Relaxed surfaces of CdSiAs2 (I-42d)

Miller indices refer to the conventional cell with roughly a = 5.8 Å, c = 10.8 Å. A slab's termination, or an adsorbate's site, needn't be the most stable one. Unless it was free, the lattice is the bulk crystal's, which may come from another functional.

A (110) slab (12 As, 6 Cd and 6 Si atoms), relaxed in r2SCAN+rVV10:
24
Lattice="6.7943 0 0 -1.7765 6.5579 0 0 0 25.0319" pbc="T T F"
As 2.772 5.871 6.689
As -0.112 2.356 7.284
Si 6.385 0.063 7.742
Cd 2.298 3.482 7.661
Cd 1.846 6.499 9.149
As -0.67 5.613 9.181
Si -0.808 3.254 9.344
As 3.763 2.531 9.621
As 0.356 2.558 11.288
Si 2.597 3.229 11.538
As 2.652 5.579 11.54
Cd -1.678 6.516 11.487
As 3.54 2.3 13.492
Cd -0.79 3.237 13.545
Si 1.708 6.508 13.494
As -0.532 5.836 13.744
As 2.875 5.81 15.411
Si -1.696 6.533 15.688
As 0.218 2.334 15.851
Cd 2.734 3.22 15.883
Si 5.497 3.342 17.29
Cd 3.186 0.203 17.371
As -1 5.635 17.748
As 3.66 2.592 18.343

A (102) slab (24 As, 12 Cd and 12 Si atoms), relaxed in r2SCAN+rVV10:
48
Lattice="5.8389 0 0 0 15.9008 0 0 0 24.604" pbc="T T F"
As 4.366 2.239 6.73
As 4.683 5.918 6.983
As 3.913 13.843 6.979
As 4.249 9.594 7.334
Cd 5.425 15.871 7.607
Cd 5.511 11.929 7.679
Si 5.48 3.875 7.762
Si 5.582 7.823 7.943
Cd 3.131 1.776 9.085
Cd 3.045 5.732 9.113
Si 3.066 13.741 9.125
As 1.595 7.897 9.253
Si 2.983 9.815 9.313
As 1.738 11.779 9.269
As 1.337 3.756 9.351
As 1.557 15.566 9.361
As 4.435 13.777 11.082
As 4.7 1.66 11.238
As 4.225 9.659 11.315
Cd 0.125 11.647 11.339
Si 0.119 15.563 11.253
Si 0.12 3.643 11.371
As 4.453 5.445 11.359
Cd 0.049 7.636 11.42
Cd 2.968 1.52 13.184
As 1.534 3.71 13.245
Si 3.039 5.513 13.233
Cd 3.045 13.409 13.265
As 1.306 15.397 13.289
As 1.78 7.495 13.366
Si 3.039 9.493 13.351
As 1.515 11.279 13.522
As 4.476 9.491 15.243
As 4.256 5.4 15.253
As 4.657 13.277 15.335
Si 0.064 15.241 15.291
As 4.514 1.259 15.351
Cd 0.125 3.423 15.491
Cd 0.212 7.38 15.519
Si 0.147 11.316 15.479
Si 2.663 1.333 16.661
Si 2.561 5.281 16.842
Cd 2.592 13.127 16.925
Cd 2.505 9.186 16.997
As 1.329 15.462 17.27
As 1.764 3.237 17.621
As 0.993 11.213 17.625
As 1.446 6.917 17.874

A (103) slab (32 As, 16 Cd and 16 Si atoms), relaxed in r2SCAN+rVV10 with the first 26 atoms held:
64
Lattice="5.8389 0 0 0 20.5742 0 0 0 26.6308" pbc="T T F"
As 1.46 4.927 11.141
As 4.379 15.214 11.141
Cd 2.919 7.076 11.401
Cd 0 17.363 11.401
As 1.226 9.026 11.784
As 4.146 19.313 11.784
Cd 0 0.69 12.167
Cd 2.919 10.977 12.167
As 4.379 2.839 12.427
As 1.46 13.126 12.427
Si 0 4.59 12.933
Si 2.919 14.877 12.933
As 4.613 6.541 13.315
As 1.693 16.828 13.315
Si 0 8.491 13.698
Si 2.919 18.778 13.698
As 4.379 10.243 14.204
As 1.46 20.53 14.204
Cd 2.919 2.105 14.464
Cd 0 12.392 14.464
As 1.226 4.055 14.847
As 4.146 14.342 14.847
Cd 2.919 6.006 15.23
Cd 0 16.293 15.23
As 1.46 8.155 15.49
As 4.379 18.442 15.49
As 2.232 5.521 7.37
As 1.383 9.511 7.859
As 4.159 20.059 7.873
Si 2.699 7.617 8.286
As 3.801 3.841 8.435
As 0.918 13.893 8.383
Si 5.133 17.971 8.447
Cd 5.526 1.552 8.578
Cd 2.502 11.83 8.644
Cd 0.075 5.292 8.943
As 1.469 18.048 9.221
Cd 2.619 15.636 9.258
As 4.641 7.585 9.428
Si 0.039 9.532 9.817
Si 2.872 19.872 9.82
As 1.679 1.291 10.243
As 4.603 11.473 10.176
Si 0.067 13.45 10.508
Si 2.962 3.256 10.584
Si 0.043 20.113 16.047
Si 2.986 9.918 16.123
As 4.598 1.503 16.388
As 1.683 11.895 16.455
Si 5.791 3.497 16.811
Si 2.958 13.837 16.814
As 1.721 15.783 17.203
As 4.388 5.32 17.41
Cd 5.539 7.732 17.373
Cd 2.994 18.076 17.688
Cd 5.421 11.539 17.987
Cd 2.606 1.242 18.053
Si 2.214 5.398 18.184
As 3.838 9.475 18.248
As 0.882 19.527 18.195
Si 5.618 15.751 18.344
As 1.239 3.31 18.758
As 4.303 13.857 18.772
As 5.151 17.848 19.261

A (211) slab (20 As, 10 Cd and 10 Si atoms), relaxed in r2SCAN+rVV10 with the first 15 atoms held:
40
Lattice="6.7943 0 0 -0.7324 10.6682 0 0 0 26.8542" pbc="T T F"
As 5.457 2.923 11.111
Si 6.062 9.07 11.631
As 3.836 9.641 12.05
Cd 5.174 5.248 12.266
As 2.748 6.061 12.786
Cd 4.285 1.426 12.9
As 1.859 2.366 13.116
Si 2.665 8.271 13.535
As 0.439 8.97 13.649
Si 1.776 4.449 14.169
As 6.345 5.02 14.588
Cd 0.888 0.627 14.804
As 5.256 1.44 15.324
Cd 6.062 7.473 15.438
As 3.636 8.413 15.654
As 4.813 4.688 7.447
As 4.074 1.041 7.595
Cd 0.453 4.209 7.913
As 2.683 7.623 8.133
Cd 6.313 0.363 8.417
Si 4.565 6.619 8.769
Si 4.313 2.894 8.99
Cd 2.895 9.853 9.548
As 2.165 3.625 9.653
Cd 1.913 6.258 10.314
As 0.428 10.642 10.285
As 6.14 7.001 10.453
Si 0.888 2.215 11.026
Si 5.181 3.634 16.141
As 2.929 4.31 16.204
Si 3.558 10.467 16.821
As 1.999 0.365 17.213
Cd 2.947 6.589 17.429
Cd 1.317 2.829 17.734
As 0.565 7.539 17.707
As 5.748 3.854 18.44
Si 5.723 6.25 18.557
Si 0.358 9.574 18.937
As 4.723 9.923 18.925
As 4.121 7.573 19.601

A (110) slab (20 As, 10 Cd and 10 Si atoms), relaxed in r2SCAN+rVV10 with the first 16 atoms held:
40
Lattice="6.7943 0 0 -1.7765 6.5579 0 0 0 33.2894" pbc="T T F"
As 3.48 2.328 13.383
Si 3.397 0 13.548
Cd -0.888 3.279 13.548
As -0.605 5.869 13.713
As 2.792 5.869 15.447
Si 0 0 15.613
Cd 2.509 3.279 15.613
As 0.083 2.328 15.778
As -0.805 5.607 17.512
Cd 3.397 0 17.677
Si -0.888 3.279 17.677
As 3.681 2.59 17.842
As 0.283 2.59 19.576
Cd 0 0 19.741
Si 2.509 3.279 19.741
As 2.592 5.607 19.906
As 2.66 5.939 6.689
As -0.214 2.405 7.255
Cd 2.189 3.536 7.615
Si 6.288 0.115 7.723
As -0.766 5.658 9.159
Cd 1.756 6.534 9.178
Si 5.882 3.299 9.316
As 3.655 2.581 9.562
As 0.242 2.61 11.267
Cd 0.006 0.006 11.46
Si 2.486 3.269 11.474
As 2.562 5.619 11.579
As 3.451 2.34 21.71
Cd -0.882 3.285 21.829
Si 1.598 6.548 21.815
As -0.647 5.889 22.022
As 2.767 5.86 23.727
Si 6.77 0.02 23.973
As 0.122 2.379 24.13
Cd 2.644 3.255 24.112
Si 5.4 3.394 25.566
Cd 3.078 0.257 25.674
As -1.102 5.684 26.035
As 3.548 2.66 26.601
